Relaxed surfaces of YBiOSe2 (P4/nmm)

Miller indices refer to the conventional cell with roughly a = 4.0 Å, c = 14.6 Å. A slab's termination, or an adsorbate's site, needn't be the most stable one. Unless it was free, the lattice is the bulk crystal's, which may come from another functional.

A (001) slab (2 Bi, 2 O, 4 Se and 2 Y atoms), relaxed in r2SCAN+rVV10:
10
Lattice="3.9919 0 0 0 3.9919 0 0 0 27.0928" pbc="T T F"
Se 0.998 0.998 7.64
Bi 2.994 2.994 8.289
Se 2.994 2.994 10.925
Y 0.998 0.998 12.472
O 2.994 0.998 13.546
O 0.998 2.994 13.546
Y 2.994 2.994 14.621
Se 0.998 0.998 16.168
Bi 0.998 0.998 18.804
Se 2.994 2.994 19.453

A (001) slab (4 Bi, 4 O, 8 Se and 4 Y atoms), relaxed in r2SCAN+rVV10 with the first 12 atoms held:
20
Lattice="3.9919 0 0 0 3.9919 0 0 0 41.8013" pbc="T T F"
O 2.994 0.998 13.546
O 0.998 2.994 13.546
Y 2.994 2.994 14.619
Se 0.998 0.998 16.18
Bi 0.998 0.998 18.824
Se 2.994 2.994 19.443
Se 0.998 0.998 22.358
Bi 2.994 2.994 22.977
Se 2.994 2.994 25.621
Y 0.998 0.998 27.182
O 2.994 0.998 28.255
O 0.998 2.994 28.255
Se 0.998 0.998 7.64
Bi 2.994 2.994 8.289
Se 2.994 2.994 10.925
Y 0.998 0.998 12.472
Y 2.994 2.994 29.33
Se 0.998 0.998 30.877
Bi 0.998 0.998 33.512
Se 2.994 2.994 34.162
